Relaxed structures: amorphous Hf37La31Al25Zr7 oxynitride with 22% N

A learned potential made each cell by melting and quenching, and DFT then relaxed it at 0 K.

A cell of the glass, with its volume free (Al10Hf15La12N14O48Zr3), relaxed in r2SCAN+rVV10:
102
Lattice="11.1743 0 0 0 11.1743 0 0 0 11.1743" pbc="T T T"
O 2.608 0.104 0.243
O 0.659 1.947 0.41
La 7.309 8.491 0.445
O 8.016 0.93 0.515
Hf 1.579 7.76 0.733
Hf 6.437 4.469 0.834
La 3.836 2.034 0.876
N 5.501 0.021 1.029
O 10.171 4.764 1.204
O 5.05 8.027 1.286
La 1.315 4.528 1.495
O 10.346 11.077 1.486
Hf 3.939 9.874 1.559
La 9.284 2.582 1.713
O 7.259 6.054 1.803
O 9.251 8.457 1.79
O 1.883 9.429 1.937
Zr 0.978 0.519 2.091
O 6.998 2.884 2.068
O 4.906 4.632 2.19
O 1.453 6.808 2.509
Hf 6.501 1.018 2.608
O 2.903 0.425 2.931
O 4.726 2.18 3.047
La 9.449 6.269 3.015
O 0.169 2.176 3.094
Hf 9.568 9.99 3.051
La 5.464 6.775 3.314
O 2.595 4.294 3.369
N 8.268 0.341 3.532
O 4.243 9.168 3.471
Al 4.276 3.782 3.748
O 8.915 3.861 3.843
O 0.174 10.41 3.827
O 0.163 5.029 3.868
O 5.546 0.203 4.203
Al 1.756 5.826 4.244
La 2.07 8.931 4.226
Al 3.923 1.019 4.323
O 3.35 6.69 4.438
O 6.694 8.672 4.38
O 9.324 8.475 4.552
Hf 10.725 3.303 4.758
O 5.3 4.813 4.942
O 7.709 6.176 4.906
O 3.706 2.527 5.25
Hf 5.236 9.665 5.31
Zr 7.527 4.106 5.425
O 0.875 7.305 5.368
Al 7.866 7.857 5.376
Zr 7.912 0.759 5.549
O 6.583 2.308 5.564
O 3.407 10.896 5.67
O 2.2 5.042 5.923
N 9.334 2.209 6.025
O 0.794 2.41 6.086
Hf 4.039 5.93 6.273
O 10.167 4.672 6.37
La 10.646 9.166 6.387
N 4.773 7.927 6.453
O 6.388 10.724 6.626
O 0.75 11.04 6.745
Hf 2.541 3.157 6.8
Al 10.671 1.134 6.958
O 7.928 8.177 7.102
N 9.134 10.934 7.091
Al 2.453 0.022 7.24
N 7.498 4.05 7.513
La 0.58 5.981 7.492
N 4.355 4.338 7.715
La 5.704 2.348 7.887
Hf 9.464 3.537 7.866
Hf 7.677 10.007 8.133
N 2.713 1.614 8.191
O 3.016 6.655 8.222
O 10.697 7.873 8.229
Hf 4.063 8.378 8.296
N 1.655 4.161 8.544
N 2.763 9.903 8.456
N 10.66 1.916 8.688
La 7.077 6.257 8.684
O 6.772 0.454 9.158
O 10.074 4.907 9.177
Hf 3.354 4.957 9.43
Hf 1.347 2.44 9.527
N 5.595 8.028 9.591
N 8.708 9.561 9.885
Hf 10.127 8.065 10.06
Al 2.228 10.054 10.167
La 9.888 0.295 10.368
N 8.514 6.81 10.426
O 5.625 2.504 10.639
O 5.302 5.527 10.567
O 0.604 9.381 10.601
Al 6.499 0.94 10.819
O 2.704 3.58 10.828
Al 9.41 5.233 10.799
O 8.138 3.985 10.969
Al 4.52 7.229 10.953
O 3.242 8.791 10.973
O 2.903 6.35 11.125
O 0.119 6.717 11.099

A cell of the glass, with its volume free (Al9Hf14La12N13O46Zr3), relaxed in r2SCAN+rVV10:
97
Lattice="11.1758 0 0 0 11.1758 0 0 0 11.1758" pbc="T T T"
Zr 6.785 1.634 0.143
O 10.379 7.023 0.18
Al 5.833 7.615 0.34
O 4.329 4.518 0.392
Al 6.085 4.823 0.527
O 5.233 0.375 0.599
O 11.099 10.254 0.725
Hf 0.591 8.338 1
N 4.68 8.835 1.03
La 9.773 0.932 1.309
O 6.448 3.302 1.421
O 2.166 2.086 1.53
N 6.267 6.318 1.545
N 2.097 6.797 1.529
O 8.345 9.328 1.615
O 7.543 0.978 2.059
Al 3.329 8.144 2.062
O 2.13 9.415 2.072
O 9.45 2.851 2.459
La 3.955 3.442 2.516
O 10.562 5.364 2.499
La 8.685 7.14 2.5
La 6.177 10.295 2.719
O 10.934 7.953 2.982
La 1.929 0.264 3.07
Hf 1.108 6.164 3.204
Al 5.451 6.52 3.184
Zr 7.445 2.684 3.358
Al 9.849 4.145 3.505
O 3.98 7.514 3.577
O 5.581 1.911 3.682
O 2.095 4.488 3.753
O 6.637 7.675 3.781
O 8.213 4.572 4.035
O 5.068 5.015 4.01
O 4.033 10.787 4.006
O 3.103 2.159 4.585
O 0.478 1.378 4.681
O 8.41 1.731 4.799
Al 4.536 1.122 4.86
O 1.076 9.944 4.858
O 10.749 4.1 5.001
O 1.331 7.156 4.957
O 9.09 7.392 5.032
N 7.179 10.182 5.039
Hf 1.375 3.129 5.173
Hf 10.912 8.406 5.174
Al 8.471 0.183 5.504
La 3.073 8.926 5.523
Zr 7.273 8.279 5.58
O 9.913 10.325 5.732
La 3.96 5.348 6.081
O 5.3 8.813 6.298
Hf 0.67 0.193 6.424
N 5.132 0.919 6.531
La 9.14 4.98 6.529
O 1.829 4.591 6.581
O 2.426 10.759 6.995
O 1.373 2.124 7.077
Hf 6.192 10.587 7.168
O 8.108 0.202 7.309
N 10.878 8.258 7.26
O 3.42 7.264 7.397
O 7.755 3.491 7.505
O 6.225 6.1 7.602
N 7.507 8.597 7.728
O 4.346 3.881 7.813
Hf 9.435 9.631 7.797
La 3.613 1.389 8.185
Hf 5.022 8.014 8.193
N 10.821 0.003 8.253
Hf 1.164 3.86 8.312
O 10.405 3.647 8.399
Hf 6.211 3.986 8.585
La 9.163 1.709 8.813
N 9.363 6.18 8.75
N 4.966 10.02 8.871
Hf 7.569 6.877 9.053
Hf 11.062 7.419 9.182
O 0.961 5.661 9.269
O 6.013 2.195 9.513
O 9.694 9.095 9.755
O 2.205 3.188 9.865
O 4.98 7.091 10.001
Hf 0.698 10.589 9.996
N 7.108 5.049 10.166
N 1.365 8.571 10.214
N 2.545 0.312 10.296
La 2.914 5.982 10.575
O 8.117 0.015 10.654
O 0.09 1.471 10.683
La 9.592 4.737 10.658
O 7.308 8.152 10.664
Hf 4.146 10.26 10.743
O 8.644 2.557 10.918
Al 1.81 1.879 11.002
Al 8.434 9.475 11.019

A cell of the glass, with its volume free (Al10Hf14La13N13O47Zr2), relaxed in r2SCAN+rVV10:
99
Lattice="11.0947 0 0 0 11.0947 0 0 0 11.0947" pbc="T T T"
O 1.933 7.684 0.03
O 5.776 10.267 0.02
Hf 9.458 1.119 0.147
O 7.973 4.477 0.953
La 9.371 6.375 1.033
La 3.811 8.985 1.079
O 8.388 10.625 1.243
N 7.668 8.049 1.349
N 3.778 3.845 1.519
Zr 5.896 4.992 1.471
O 10.605 8.534 1.629
La 2.405 5.832 1.723
La 1.581 1.289 1.785
O 4.717 6.725 1.782
La 6.324 0.718 1.864
O 9.702 1.78 2.022
Al 8.955 9.172 2.034
O 0.173 5.651 2.299
O 6.091 3.098 2.612
O 4.885 10.116 2.851
O 0.853 10.434 2.867
O 3.865 1.423 3.008
Al 0.612 8.709 3.02
Al 4.351 3.102 3.068
O 2.24 7.963 3.138
La 8.426 3.32 3.24
O 7.023 5.684 3.19
La 6.204 8 3.469
O 0.771 2.103 3.623
O 8.869 9.43 3.722
La 10.073 0.422 4.011
O 7.491 0.904 4.047
Al 11.047 5.905 4.053
O 10.873 7.681 4.238
O 9.452 5.265 4.372
Hf 4.144 0.201 4.603
O 4.257 4.008 4.559
Al 7.767 5.68 4.835
Al 2.816 8.209 4.83
O 1.297 5.211 4.932
O 2.786 9.931 4.993
O 4.281 7.327 5.189
O 9.592 2.307 5.396
N 7.525 7.386 5.381
O 5.604 10.002 5.387
Hf 9.295 8.393 5.488
Al 5.591 3.415 5.582
N 7.294 4.047 5.562
La 0.8 2.921 5.725
O 2.574 1.151 5.808
N 5.234 1.601 5.847
Hf 6.94 0.336 5.896
O 10.89 10.207 5.856
O 1.857 8.128 6.326
La 3.095 5.547 6.432
O 8.2 9.889 6.388
Hf 1.653 10.471 6.684
Hf 8.652 3.277 6.898
La 5.94 8.212 7.083
O 4.899 3.921 7.155
O 10.37 4.128 7.311
N 10.065 7.668 7.287
O 7.966 1.392 7.395
Hf 3.794 1.971 7.421
O 2.349 3.409 7.59
Al 0.752 7.855 7.681
O 0.48 0.975 7.774
O 7.252 6.087 7.849
N 3.024 0.116 8.139
La 9.722 10.505 8.063
O 5.999 10.799 8.158
O 4.369 6.343 8.32
O 1.596 6.52 8.455
Hf 5.874 4.943 8.599
N 0.894 9.465 8.647
Hf 8.837 7.023 8.747
O 7.484 3.478 8.808
O 7.213 8.31 9.037
Hf 6.832 1.446 9.186
La 0.499 4.171 9.26
N 4.804 1.951 9.363
Zr 4.403 10.502 9.425
Hf 1.481 0.63 9.536
Al 2.993 6.903 9.556
O 3.982 8.505 9.66
O 8.256 11.07 9.802
O 9.277 5.414 9.919
N 9.961 2.757 10.195
N 9.57 8.349 10.21
O 1.961 2.419 10.425
Al 8.415 3.746 10.429
O 2.729 5.237 10.404
Hf 3.804 3.512 10.621
N 5.545 4.702 10.569
Hf 0.34 9.017 10.636
Hf 7.604 9.275 10.732
N 0.071 11.05 10.904
O 2.919 10.852 10.969
O 7.415 2.031 11.071

A cell of the glass, with its volume free (Al10Hf14La11N13O46Zr3), relaxed in r2SCAN+rVV10:
97
Lattice="11.0908 0 0 0 11.0908 0 0 0 11.0908" pbc="T T T"
O 7.45 4.677 0.147
O 5.163 6.266 0.222
La 6.139 9.359 0.184
O 8.475 2.159 0.344
N 1.827 2.747 0.329
Hf 9.475 7.825 0.272
O 4.852 3.378 0.624
Hf 9.468 4.122 0.602
O 0.107 8.804 0.619
O 4.693 11.08 0.996
N 10.329 5.917 1.104
O 3.63 8.655 1.185
Al 6.222 4.141 1.39
O 2.535 6.024 1.455
N 1.769 10.788 1.559
Hf 1.028 1.616 1.806
Al 3.502 10.229 1.941
O 7.557 11.006 1.948
Hf 4.397 7.03 2.007
O 10.29 2.996 2.125
Al 0.837 6.009 2.084
Hf 8.499 1.624 2.272
N 8.892 8.433 2.376
O 7.384 3.317 2.479
O 5.972 8.495 2.544
O 10.335 0.575 2.786
N 5.477 5.122 2.785
La 0.204 9.45 2.878
Al 7.453 9.518 2.951
O 2.501 1.802 3.171
O 1.257 4.633 3.205
La 3.57 3.865 3.347
O 0.284 7.074 3.473
O 3.636 10.249 3.714
O 3.621 7.023 3.849
Hf 9.147 6.954 3.753
O 9.01 4.9 3.937
Zr 10.771 3.993 4.238
Zr 6.917 4.715 4.204
Al 3.569 0.82 4.26
N 5.224 1.683 4.43
O 8.476 1.692 4.386
O 7.209 6.668 4.431
Al 10.115 0.934 4.534
N 7.285 10.14 4.722
Al 6.875 0.906 4.879
O 0.182 2.181 4.904
La 5.161 8.471 5.012
La 1.972 6.468 5.433
O 9.393 7.847 5.462
N 10.328 10.55 5.46
Al 8.814 9.51 5.601
N 2.889 1.23 5.95
N 3.439 3.978 6.02
N 0.489 4.63 5.975
O 6.246 4.242 6.063
Hf 4.744 2.18 6.453
Zr 1.633 2.92 6.483
O 6.755 1.434 6.602
O 4.123 6.852 6.576
O 6.357 8.333 6.956
O 3.128 9.296 6.975
Hf 4.734 5.067 7.353
O 8.754 9.557 7.399
O 1.252 7.133 7.529
Hf 10.262 11.006 7.502
Hf 2.609 0.013 7.61
O 0.763 1.247 7.608
O 8.932 4.93 7.558
La 8.103 7.166 7.739
O 4.512 0.622 7.907
La 6.565 10.474 7.878
La 7.601 3.228 8.126
O 5.074 3.225 8.326
La 11.023 5.194 8.323
Hf 3.62 7.919 8.392
N 8.996 1.133 8.49
O 1.683 3.535 8.504
O 6.404 5.586 8.636
O 0.343 9.874 8.644
Al 0.611 8.159 8.766
O 3.599 5.904 8.855
O 5.019 8.954 9.294
O 10.287 7.322 9.377
N 2.36 0.515 9.637
Hf 0.89 2.069 9.75
O 2.11 8.427 9.71
O 10.364 3.602 10.021
O 6.681 0.329 10.05
Al 6.583 5.975 10.343
Hf 8.75 0.481 10.364
La 4.499 1.418 10.373
O 7.681 7.307 10.393
La 3.16 4.709 10.718
O 8.701 9.627 10.673
Hf 1.353 10.158 10.743
O 10.914 0.639 10.892

A cell of the glass, with its volume free (Al9Hf14La12N13O46Zr3), relaxed in r2SCAN+rVV10:
97
Lattice="11.0453 0 0 0 11.0453 0 0 0 11.0453" pbc="T T T"
Hf 2.554 4.624 0.224
Al 9.657 6.405 0.297
O 8.325 2.231 0.392
Hf 5.014 10.157 0.414
O 9.142 4.737 0.538
O 5.206 8.206 0.464
Hf 0.636 2.143 0.832
O 8.096 7.208 0.778
N 2.577 2.518 0.915
N 9.179 10.115 0.872
N 3.099 10.612 0.85
Al 6.894 5.964 1.24
La 0.825 9.731 1.22
N 10.695 7.447 1.319
Hf 7.717 0.399 1.539
O 4.234 4.638 1.468
Hf 5.631 3.246 1.604
Al 8.751 3.341 1.844
N 5.581 0.567 1.934
O 1.636 5.398 2.052
O 10.578 3.269 2.231
Hf 9.014 8.553 2.216
Zr 3.255 1.031 2.326
N 7.219 4.401 2.335
O 0.878 0.714 2.364
Al 0.695 6.838 2.637
O 6.075 6.765 2.646
O 8.397 1.773 2.894
La 3.762 6.503 2.978
O 1.935 8.069 3.146
O 4.72 2.586 3.229
O 10.545 9.33 3.208
O 7.778 9.952 3.242
O 2.331 2.562 3.736
Hf 0.914 3.997 3.666
O 8.47 7.352 3.91
La 10.033 0.282 4.049
O 10.968 5.902 3.979
O 3.366 10.903 4.085
Hf 6.814 5.718 4.201
La 5.884 0.869 4.502
Al 3.831 3.523 4.482
O 2.594 4.883 4.612
O 5.114 4.874 4.701
Al 9.575 6.368 4.94
Al 7.464 8.783 4.851
Hf 2.671 9.243 4.907
O 0.051 2.858 5.058
O 8.45 4.981 5.245
O 3.744 7.604 5.151
O 6.006 9.779 5.255
O 0.861 9.963 5.383
O 6.745 7.217 5.716
O 7.785 1.327 5.799
O 4.053 2.383 5.803
La 2.052 1.322 5.864
N 8.803 9.541 5.874
La 9.283 2.996 6.394
N 9.905 7.014 6.595
Hf 10.62 9.022 6.637
O 10.215 0.637 6.667
La 3.407 5.965 6.734
Al 8.474 0.029 6.759
O 3.157 10.048 6.791
O 1.369 7.633 7.357
La 5.504 9.421 7.445
O 1.401 4.854 7.569
La 7.66 6.15 7.69
O 9.764 4.617 8.016
Hf 0.005 6.239 8.04
N 1.561 1.789 8.145
O 5.377 5.567 8.101
O 7.502 10.831 8.204
O 4.007 7.765 8.31
O 5.574 1.984 8.377
N 10.775 9.669 8.583
Hf 10.927 0.721 8.697
Al 1.606 3.549 8.733
La 2.3 9.141 8.826
N 9.261 1.821 8.939
O 7.49 3.787 8.968
O 6.714 7.894 8.974
Zr 5.396 3.855 9.181
N 3.327 3.835 9.445
Hf 7.218 1.499 9.465
O 4.456 10.331 9.479
O 9.788 6.746 9.604
La 3.351 1.377 9.815
Zr 9.45 3.687 9.824
La 8.572 9.186 9.845
Hf 4.973 6.992 9.948
N 0.554 3.765 10.317
O 0.688 0.587 10.59
O 3.089 6.509 10.638
O 6.893 10.939 10.704
O 5.681 2.503 10.795
O 6.056 5.457 10.773

A cell of the glass, with its volume free (Al10Hf15La12N14O48Zr3), relaxed in r2SCAN+rVV10:
102
Lattice="11.1473 0 0 0 11.1473 0 0 0 11.1473" pbc="T T T"
Zr 9.424 4.592 0.125
O 5.289 5.925 0.141
La 9.091 8.317 0.147
N 8.061 6.086 0.265
La 0.051 1.51 0.505
O 2.382 1.464 0.589
N 7.554 3.473 0.76
La 4.485 8.202 0.908
La 3.292 4.129 1.11
O 2.434 6.418 1.055
O 2.487 9.607 1.145
O 10.965 9.81 1.077
O 10.8 6.331 1.161
O 5.47 1.233 1.375
Hf 6.637 5.29 1.557
N 8.296 0.78 1.962
N 10.133 3.636 1.987
O 8.809 8.704 2.327
O 5.876 9.82 2.42
Al 6.568 0.294 2.463
La 3.474 0.532 2.478
Hf 8.384 2.756 2.525
Al 10.649 5.271 2.554
O 6.266 7.078 2.57
O 4.911 4.861 2.749
La 1.171 8.015 2.801
Hf 9.645 10.469 2.797
O 0.027 0.954 2.88
O 3.105 2.803 3.058
O 3.582 7.928 3.169
O 7.484 4.492 3.392
Hf 7.24 8.681 3.618
O 5.755 1.097 3.847
Zr 4.804 6.551 3.971
N 10.955 5.591 4.248
Al 0.751 0.142 4.287
N 11.005 9.691 4.252
N 8.187 10.356 4.43
N 2.512 0.165 4.643
O 3.232 5.36 4.595
O 8.527 2.151 4.669
Zr 3.774 3.477 4.776
O 8.363 7.333 4.823
La 10.923 3.185 4.937
Al 6.761 1.819 5.014
O 5.727 8.37 4.963
Al 7.066 4.723 5.117
O 1.551 7.795 5.055
La 3.559 9.29 5.212
O 5.96 3.329 5.449
Al 9.626 6.231 5.384
O 11.019 0.927 5.673
O 2.076 3.11 5.714
O 5.906 5.956 5.696
O 8.633 4.799 5.925
Hf 9.041 0.278 5.988
Hf 0.17 8.83 6.137
O 7.074 0.921 6.439
La 1.743 5.75 6.411
N 10.51 7.041 6.835
O 3.526 7.305 6.809
La 7.387 8.222 6.885
La 2.042 0.828 7.097
O 10.977 3.756 7.238
O 3.935 4.704 7.247
O 1.745 9.445 7.194
O 4.375 10.198 7.234
Al 4.986 6.158 7.312
O 9.759 9.9 7.253
Hf 5.723 0.463 7.9
O 9.275 1.203 7.876
N 4.082 1.737 7.952
La 8.541 3.455 7.977
O 7.027 10.03 8.153
N 6.476 5.051 8.378
Hf 3.56 8.679 8.362
Hf 5.016 3.539 8.505
N 5.35 7.621 8.51
Al 10.104 6.986 8.607
O 6.688 2.276 8.82
Al 9.652 10.918 8.836
O 1.711 5.447 8.871
O 8.418 7.415 8.911
Hf 0.594 3.743 9.094
O 1.682 2.101 9.209
O 10.304 5.471 9.522
O 2.763 10.492 9.498
O 0.047 10.973 9.718
Hf 6.624 6.549 9.775
O 11.121 7.947 9.865
Al 6.845 10.038 9.924
N 5.505 0.176 10.007
Hf 3.464 1.218 9.998
O 9.983 2.972 10.015
O 2.526 7.958 10.017
O 8.563 10.462 10.162
N 4.606 3.022 10.476
Hf 1.199 6.314 10.634
Hf 1.271 9.588 10.611
O 6.621 8.556 10.837
Hf 6.338 2.01 10.93
O 1.05 4.251 11.112
